Relaxed point defects in HfMo2Ga4 (I4/mmm)

Each is one defect in a periodic cell, named by the atoms that it adds and removes. Nearby atoms may have rearranged, and its site needn't be the most stable one. Unless it was free, the lattice is the bulk crystal's, which may come from another functional.

One interstitial H atom (Ga8HHf2Mo4), relaxed in r2SCAN with the lattice free:
15
Lattice="0 0.0405 -5.3597 -6.5263 0 0 0 6.4725 -0.0486" pbc="T T T"
Ga -4.594 4.557 -5.253
Ga -1.934 4.557 -5.253
Mo -3.264 0.057 -4.074
Mo -0.001 3.221 -4.035
Hf -3.264 3.251 -2.824
Ga -5.255 1.287 -2.699
Ga -1.273 1.287 -2.699
Ga -5.284 5.237 -2.721
Ga -1.244 5.237 -2.721
H -3.264 4.664 -1.469
Mo -3.264 6.455 -1.446
Mo -0.001 3.265 -1.338
Ga -4.527 1.983 -0.073
Ga -2.001 1.983 -0.073
Hf -0.001 0.015 -0.041
